Relaxed structures: P3221 SiO2(10-10) on Pna21 ZnSiN2(010)

1 cell of SiO2(10-10) on 1 of ZnSiN2(010), with [1-210] along [001]; the film is strained by +3.0% and −2.9% in the plane and +0.4% along its normal. The learned potential PET-MAD placed the film on the substrate, for up to three pairs of terminations. DFT then relaxed up to 6 Å on each side of the interface, with the rest of the substrate held and the rest of the film rigid, and the same atoms of each slab alone.

The interface (24 N, 30 O, 27 Si and 12 Zn atoms), relaxed in r2SCAN+rVV10:
93
Lattice="5.0186 0 0 0 5.2289 0 0 0 53.76" pbc="T T F"
N 3.021 2.119 7.097
Zn 4.898 2.077 7.39
N 0.799 0.33 7.496
Si 2.425 0.675 7.604
N 3.295 4.924 8.688
Zn 2.499 3.094 8.779
Si 0.018 4.845 8.852
N 0.479 3.181 9.027
N 0.472 0.561 10.268
Si 5.011 2.239 10.424
Zn 2.509 0.447 10.468
N 3.272 2.33 10.572
N 0.766 2.91 11.823
Si 2.505 2.994 11.977
Zn 0 4.793 11.984
N 2.985 4.665 12.148
N 2.985 2.051 13.373
Si 2.506 0.38 13.54
Zn 0 2.178 13.544
N 0.771 0.291 13.704
N 3.28 4.938 14.939
Zn 2.51 3.051 15.098
Si 5.015 4.849 15.102
N 0.476 3.178 15.27
N 0.476 0.563 16.495
Zn 2.51 0.436 16.666
Si 5.015 2.235 16.663
N 3.28 2.323 16.826
N 0.771 2.906 18.061
Si 2.506 2.994 18.225
Zn 0 4.792 18.221
N 2.985 4.665 18.392
N 2.979 2.053 19.626
Si 2.504 0.381 19.791
Zn 5.006 2.183 19.762
N 0.766 0.304 19.918
N 3.274 4.939 21.21
Si 0.002 4.858 21.306
Zn 2.501 3.035 21.377
N 0.449 3.183 21.443
N 0.537 0.613 22.673
Si 0.01 2.275 22.882
Zn 2.555 0.424 22.994
N 3.296 2.277 23.141
N 0.801 3.052 24.139
Zn 0.058 4.803 24.238
Si 2.435 2.979 24.492
N 3.159 4.52 24.844
O 2.388 2.064 25.867
O 0.115 0.531 26.202
Si 3.733 4.822 26.435
Si 1.47 1.224 26.897
O 4.284 3.535 27.24
O 2.564 0.14 27.399
O 1.006 1.979 28.24
Si 4.973 3.141 28.636
O 0.74 4.411 29.226
O 3.917 2.62 29.744
O 2.809 0.354 30.398
Si 1.324 5 30.605
Si 3.836 1.492 30.909
O 0.3 0.897 31.133
O 1.385 3.814 31.694
O 3.286 2.071 32.309
Si 2.328 3.245 32.87
O 3.285 4.418 33.432
O 1.385 2.674 34.044
O 0.301 0.363 34.608
Si 3.836 4.997 34.832
Si 1.326 1.492 35.145
O 2.81 0.897 35.37
O 3.895 3.814 35.93
O 0.777 2.071 36.545
Si 4.837 3.245 37.106
O 0.776 4.418 37.669
O 3.895 2.674 38.28
O 2.81 0.363 38.844
Si 1.327 4.997 39.068
Si 3.836 1.492 39.382
O 0.3 0.897 39.606
O 1.385 3.814 40.166
O 3.3 2.084 40.784
Si 2.338 3.256 41.336
O 3.27 4.457 41.894
O 1.414 2.689 42.528
O 0.204 0.459 43.174
Si 3.768 5.009 43.323
Si 1.29 1.548 43.663
O 2.706 0.831 43.914
O 3.907 3.748 44.345
O 0.855 2.236 45.062
Si 5.016 3.514 45.504
O 0.246 4.426 46.676

The strained slab of P3221 SiO2(10-10) alone (30 O and 15 Si atoms), relaxed in r2SCAN+rVV10:
45
Lattice="5.0186 0 0 0 5.2289 0 0 0 34.56" pbc="T T F"
O 1.369 3.028 6.819
O 4.727 0.748 6.959
Si 0.971 1.731 7.531
Si 3.581 5.221 7.712
O 2.155 0.585 7.772
O 3.85 4.03 8.696
O 0.422 1.94 9.102
Si 4.795 3.244 9.774
O 0.83 4.328 10.333
O 3.858 2.72 10.983
O 2.8 0.374 11.483
Si 1.325 4.984 11.719
Si 3.832 1.489 12.04
O 0.297 0.895 12.264
O 1.382 3.811 12.825
O 3.282 2.069 13.44
Si 2.325 3.242 14.001
O 3.281 4.415 14.563
O 1.382 2.671 15.175
O 0.297 0.36 15.739
Si 3.832 4.994 15.963
Si 1.323 1.489 16.276
O 2.806 0.895 16.501
O 3.891 3.811 17.061
O 0.773 2.069 17.676
Si 4.834 3.242 18.237
O 0.772 4.415 18.8
O 3.891 2.671 19.411
O 2.806 0.36 19.975
Si 1.323 4.994 20.199
Si 3.832 1.489 20.513
O 0.297 0.895 20.737
O 1.382 3.811 21.297
O 3.296 2.081 21.915
Si 2.335 3.253 22.467
O 3.267 4.454 23.025
O 1.41 2.686 23.659
O 0.2 0.456 24.305
Si 3.765 5.006 24.454
Si 1.287 1.545 24.795
O 2.702 0.828 25.046
O 3.904 3.745 25.476
O 0.852 2.233 26.194
Si 5.012 3.511 26.635
O 0.243 4.423 27.807

The interface (24 N, 30 O, 27 Si and 12 Zn atoms), relaxed in r2SCAN+rVV10:
93
Lattice="5.0186 0 0 0 5.2289 0 0 0 53.76" pbc="T T F"
N 0.751 2.886 6.997
Zn 4.914 4.562 7.309
N 3.003 4.673 7.382
Si 2.286 3.154 7.481
N 3.003 2.047 8.568
Si 2.498 0.385 8.739
Zn 5.012 2.131 8.675
N 0.764 0.284 8.914
N 3.273 4.958 10.162
Zn 2.506 3.071 10.35
Si 5.015 4.846 10.324
N 0.473 3.169 10.471
N 0.478 0.561 11.713
Zn 2.509 0.439 11.889
Si 0 2.233 11.87
N 3.28 2.323 12.037
N 0.771 2.906 13.271
Si 2.506 2.994 13.435
Zn 0 4.792 13.431
N 2.985 4.665 13.602
N 2.985 2.051 14.828
Si 2.506 0.38 14.995
Zn 0 2.178 14.999
N 0.771 0.291 15.159
N 3.28 4.938 16.393
Zn 2.51 3.051 16.553
Si 5.015 4.849 16.557
N 0.476 3.178 16.724
N 0.476 0.563 17.95
Zn 2.51 0.436 18.121
Si 5.015 2.235 18.117
N 3.28 2.323 18.281
N 0.773 2.906 19.516
Si 2.507 2.998 19.684
Zn 5.017 4.79 19.653
N 2.991 4.669 19.821
N 2.987 2.068 21.106
Si 2.495 0.387 21.195
N 0.763 0.312 21.333
Zn 0.013 2.223 21.272
N 3.282 4.903 22.583
Si 0.005 4.956 22.788
Zn 2.486 3.067 22.886
N 0.453 3.279 22.989
N 0.515 0.754 24.041
Zn 2.41 0.571 24.056
Si 0.004 2.346 24.394
N 3.364 2.14 24.835
O 0.606 3.243 25.668
O 2.2 0.091 26.15
Si 3.318 1.292 26.363
Si 0.812 4.559 26.603
O 4.652 0.43 26.719
O 2.966 2.224 27.615
O 1.081 4.018 28.108
Si 1.987 2.837 28.74
O 1.009 1.689 29.303
O 2.915 3.419 29.921
O 4.002 0.501 30.47
Si 0.464 1.102 30.701
Si 2.973 4.606 31.015
O 1.49 5.201 31.239
O 0.405 2.285 31.8
O 3.523 4.027 32.415
Si 4.481 2.853 32.975
O 3.524 1.68 33.538
O 0.405 3.425 34.15
O 1.49 0.507 34.714
Si 2.973 1.101 34.938
Si 0.464 4.606 35.251
O 3.999 5.201 35.475
O 2.914 2.285 36.036
O 1.014 4.027 36.651
Si 1.972 2.853 37.212
O 1.015 1.68 37.774
O 2.914 3.425 38.386
O 3.999 0.507 38.95
Si 0.464 1.101 39.174
Si 2.973 4.606 39.487
O 1.49 5.201 39.712
O 0.405 2.285 40.272
O 3.509 4.015 40.89
Si 4.471 2.843 41.442
O 3.539 1.642 42
O 0.377 3.41 42.633
O 1.587 0.411 43.28
Si 3.04 1.09 43.428
Si 0.5 4.551 43.769
O 4.103 0.039 44.02
O 2.902 2.35 44.45
O 0.935 3.862 45.168
Si 1.793 2.584 45.609
O 1.544 1.672 46.782

The interface (24 N, 30 O, 27 Si and 12 Zn atoms), relaxed in r2SCAN+rVV10:
93
Lattice="5.0186 0 0 0 5.2289 0 0 0 53.76" pbc="T T F"
N 3.021 2.119 7.409
Zn 4.898 2.077 7.702
N 0.799 0.33 7.809
Si 2.425 0.675 7.916
N 3.295 4.924 9
Zn 2.499 3.094 9.092
Si 0.018 4.845 9.164
N 0.479 3.181 9.339
N 0.472 0.561 10.58
Si 5.011 2.239 10.737
Zn 2.509 0.447 10.78
N 3.272 2.33 10.884
N 0.766 2.91 12.135
Si 2.505 2.994 12.289
Zn 0 4.793 12.296
N 2.985 4.665 12.46
N 2.985 2.051 13.685
Si 2.506 0.38 13.852
Zn 0 2.178 13.857
N 0.771 0.291 14.016
N 3.28 4.938 15.251
Zn 2.51 3.051 15.411
Si 5.015 4.849 15.415
N 0.476 3.178 15.582
N 0.476 0.563 16.807
Zn 2.51 0.436 16.979
Si 5.015 2.235 16.975
N 3.28 2.323 17.139
N 0.771 2.906 18.373
Si 2.506 2.994 18.537
Zn 0 4.792 18.533
N 2.985 4.665 18.704
N 2.982 2.05 19.929
Si 2.504 0.381 20.1
Zn 5.01 2.175 20.08
N 0.768 0.296 20.259
N 3.277 4.942 21.511
Zn 2.498 3.047 21.649
Si 0 4.84 21.648
N 0.46 3.164 21.772
N 0.492 0.562 23.061
Zn 2.519 0.446 23.242
Si 0.002 2.247 23.204
N 3.283 2.323 23.378
N 0.774 2.991 24.504
Si 2.436 2.979 24.744
Zn 4.98 4.705 24.689
N 3.061 4.607 25.084
O 2.624 1.913 25.977
Si 2.634 0.359 26.428
O 1.25 4.861 26.964
O 3.523 0.564 27.79
O 4.769 2.956 27.923
Si 1.027 3.875 28.274
Si 3.628 2.01 28.573
O 2.264 2.881 28.608
O 0.815 4.846 29.542
O 4.064 1.568 30.069
Si 4.902 0.308 30.661
O 3.892 4.417 31.23
O 0.82 0.884 31.838
O 1.905 3.195 32.402
Si 3.389 3.789 32.626
Si 0.88 2.066 32.939
O 4.415 2.66 33.164
O 3.33 4.973 33.724
O 1.429 1.486 34.339
Si 2.387 0.313 34.9
O 1.43 4.368 35.462
O 3.33 0.884 36.074
O 4.415 3.195 36.638
Si 0.879 3.789 36.862
Si 3.389 2.066 37.176
O 1.905 2.66 37.4
O 0.82 4.973 37.96
O 3.938 1.486 38.575
Si 4.896 0.313 39.136
O 3.939 4.368 39.699
O 0.82 0.884 40.31
O 1.905 3.195 40.874
Si 3.389 3.789 41.098
Si 0.876 2.057 41.414
O 4.42 2.676 41.658
O 3.359 5.016 42.16
O 1.37 1.403 42.802
Si 2.427 0.326 43.363
O 1.778 4.271 44.066
O 3.377 1.119 44.435
Si 3.647 2.308 45.42
O 0.069 2.875 45.375
Si 1.234 4.042 45.633
O 2.51 3.058 46.196
O 0.812 0.079 46.384

The strained slab of P3221 SiO2(10-10) alone (30 O and 15 Si atoms), relaxed in r2SCAN+rVV10:
45
Lattice="5.0186 0 0 0 5.2289 0 0 0 34.56" pbc="T T F"
O 1.772 1.705 6.964
Si 2.139 0.655 7.981
O 1.352 4.545 8.363
O 3.309 0.821 9.096
O 4.513 3.138 9.525
Si 0.914 3.85 9.753
Si 3.45 2.088 10.108
O 1.998 2.77 10.265
O 0.787 4.998 10.89
O 3.946 1.536 11.541
Si 4.882 0.333 12.084
O 3.925 4.388 12.644
O 0.815 0.894 13.257
O 1.9 3.205 13.821
Si 3.383 3.8 14.045
Si 0.874 2.076 14.358
O 4.409 2.671 14.582
O 3.324 4.983 15.143
O 1.423 1.497 15.758
Si 2.381 0.323 16.319
O 1.424 4.379 16.881
O 3.324 0.894 17.493
O 4.409 3.205 18.057
Si 0.873 3.8 18.281
Si 3.383 2.076 18.595
O 1.9 2.671 18.819
O 0.815 4.983 19.379
O 3.933 1.497 19.994
Si 4.891 0.323 20.555
O 3.934 4.379 21.118
O 0.815 0.894 21.729
O 1.9 3.205 22.293
Si 3.383 3.8 22.517
Si 0.87 2.067 22.833
O 4.415 2.686 23.077
O 3.354 5.026 23.579
O 1.364 1.413 24.221
Si 2.422 0.337 24.782
O 1.772 4.281 25.485
O 3.372 1.129 25.854
Si 3.642 2.319 26.839
O 0.063 2.885 26.794
Si 1.228 4.052 27.052
O 2.504 3.068 27.615
O 0.806 0.09 27.803
